Relaxed structures: P63mc AlN(11-20) on R-3m KDyS2(10-14)

4 cells of AlN(11-20) on 3 of KDyS2(10-14), with [0001] along [3-2-1-1]; the film is strained by +2.1% and −4.6% in the plane and +0.9% along its normal. The learned potential PET-MAD placed the film on the substrate, for up to three pairs of terminations. DFT then relaxed up to 6 Å on each side of the interface, with the rest of the substrate held and the rest of the film rigid, and the same atoms of each slab alone.

The strained slab of P63mc AlN(11-20) alone (96 Al and 96 N atoms), relaxed in r2SCAN+rVV10:
192
Lattice="4.0184 8.6279 0 -8.0367 8.6279 0 0 0 30.24" pbc="T T F"
N 1.152 2.894 6.516
N -3.87 5.051 6.515
N -1.182 6.457 6.516
N 3.162 7.208 6.515
N -6.205 8.614 6.516
N -1.861 9.365 6.515
N 0.828 10.771 6.516
N -4.196 12.928 6.516
Al 0.044 0.112 6.687
Al -2.583 3.812 6.685
Al 2.053 4.426 6.687
Al -2.97 6.583 6.687
Al -0.574 8.126 6.685
Al -5.597 10.282 6.685
Al -0.961 10.897 6.687
Al -3.588 14.596 6.685
Al 0.098 2.768 8.034
Al -0.552 5.625 8.038
Al 2.108 7.082 8.034
Al -5.575 7.782 8.038
Al -2.915 9.239 8.034
Al 1.457 9.939 8.038
Al -3.566 12.096 8.038
Al -0.906 13.553 8.034
N -0.693 1.071 8.081
N -1.362 3.936 8.076
N 1.316 5.386 8.081
N -3.707 7.542 8.081
N 0.647 8.25 8.076
N -4.376 10.407 8.076
N -1.698 11.856 8.081
N -2.367 14.721 8.076
N 1.143 2.855 9.638
N -3.88 5.013 9.638
N -1.193 6.443 9.639
N 3.152 7.169 9.639
N -6.216 8.6 9.639
N -1.871 9.326 9.638
N 0.816 10.757 9.639
N -4.207 12.914 9.639
Al -0.056 0.236 9.655
Al -2.413 3.832 9.655
Al 1.953 4.55 9.655
Al -3.069 6.707 9.655
Al -0.404 8.146 9.654
Al -5.427 10.304 9.655
Al -1.06 11.021 9.655
Al -3.418 14.617 9.655
N -0.697 1.059 11.211
Al 0.104 2.755 11.204
N -1.361 3.931 11.209
N 1.312 5.373 11.211
Al -0.562 5.628 11.205
Al 2.113 7.069 11.204
N -3.711 7.53 11.211
Al -5.585 7.785 11.205
N 0.649 8.245 11.209
Al -2.91 9.226 11.204
Al 1.447 9.942 11.205
N -4.374 10.402 11.209
N -1.702 11.844 11.211
Al -3.576 12.099 11.205
Al -0.901 13.54 11.204
N -2.365 14.716 11.209
Al -0.061 0.235 12.772
N 1.15 2.852 12.771
Al -2.407 3.832 12.771
Al 1.948 4.549 12.772
N -3.873 5.009 12.771
N -1.198 6.45 12.772
Al -3.075 6.706 12.772
N 3.16 7.166 12.771
Al -0.398 8.146 12.771
N -6.221 8.607 12.772
N -1.863 9.323 12.771
Al -5.421 10.303 12.771
N 0.811 10.764 12.772
Al -1.065 11.02 12.772
N -4.212 12.92 12.772
Al -3.412 14.617 12.771
N -0.696 1.057 14.337
Al 0.104 2.754 14.337
N -1.361 3.931 14.337
N 1.313 5.371 14.337
Al -0.563 5.628 14.337
Al 2.113 7.068 14.337
N -3.709 7.528 14.337
Al -5.586 7.785 14.337
N 0.648 8.245 14.337
Al -2.91 9.225 14.337
Al 1.446 9.942 14.337
N -4.375 10.402 14.337
N -1.7 11.842 14.337
Al -3.577 12.099 14.337
Al -0.901 13.539 14.337
N -2.366 14.716 14.337
Al -0.061 0.235 15.903
N 1.15 2.852 15.902
Al -2.407 3.832 15.902
Al 1.948 4.549 15.903
N -3.873 5.009 15.902
N -1.198 6.45 15.903
Al -3.075 6.706 15.903
N 3.16 7.166 15.902
Al -0.398 8.146 15.902
N -6.221 8.607 15.903
N -1.863 9.323 15.902
Al -5.421 10.303 15.902
N 0.811 10.764 15.903
Al -1.065 11.02 15.903
N -4.212 12.92 15.903
Al -3.412 14.617 15.902
N -0.696 1.057 17.469
Al 0.104 2.754 17.468
N -1.361 3.931 17.468
N 1.313 5.371 17.469
Al -0.563 5.628 17.468
Al 2.113 7.068 17.468
N -3.709 7.528 17.469
Al -5.586 7.785 17.468
N 0.648 8.245 17.468
Al -2.91 9.225 17.468
Al 1.446 9.942 17.468
N -4.375 10.402 17.468
N -1.7 11.842 17.469
Al -3.577 12.099 17.468
Al -0.901 13.539 17.468
N -2.366 14.716 17.468
Al -0.058 0.235 19.028
N 1.153 2.853 19.029
Al -2.408 3.834 19.028
Al 1.951 4.549 19.028
N -3.87 5.01 19.029
N -1.199 6.452 19.029
Al -3.072 6.706 19.028
N 3.162 7.167 19.029
Al -0.399 8.148 19.028
N -6.222 8.609 19.029
N -1.861 9.324 19.029
Al -5.422 10.305 19.028
N 0.81 10.766 19.029
Al -1.063 11.02 19.028
N -4.213 12.923 19.029
Al -3.413 14.619 19.028
N -0.69 1.05 20.598
Al 0.1 2.755 20.576
N -1.367 3.935 20.598
N 1.319 5.364 20.598
Al -0.557 5.63 20.577
Al 2.109 7.069 20.576
N -3.703 7.521 20.598
Al -5.579 7.787 20.577
N 0.642 8.249 20.598
Al -2.914 9.226 20.576
Al 1.453 9.944 20.577
N -4.38 10.405 20.598
N -1.694 11.835 20.598
Al -3.57 12.101 20.577
Al -0.905 13.54 20.576
N -2.371 14.72 20.598
Al -0.047 0.235 22.195
N 1.151 2.859 22.16
Al -2.41 3.848 22.198
Al 1.962 4.549 22.195
N -3.872 5.016 22.16
N -1.192 6.464 22.157
Al -3.061 6.706 22.195
N 3.16 7.173 22.16
Al -0.401 8.162 22.198
N -6.215 8.62 22.157
N -1.863 9.33 22.16
Al -5.424 10.319 22.198
N 0.817 10.778 22.157
Al -1.052 11.02 22.195
N -4.206 12.935 22.157
Al -3.415 14.633 22.198
Al -0.072 2.736 23.542
Al -0.451 5.502 23.542
Al 1.937 7.05 23.542
Al -5.474 7.659 23.542
Al -3.086 9.207 23.542
Al 1.558 9.816 23.542
Al -3.465 11.973 23.542
Al -1.077 13.521 23.542
N -0.674 1.069 23.715
N -1.355 3.976 23.715
N 1.335 5.383 23.715
N -3.688 7.54 23.715
N 0.654 8.29 23.715
N -4.369 10.447 23.715
N -1.679 11.854 23.715
N -2.36 14.761 23.715
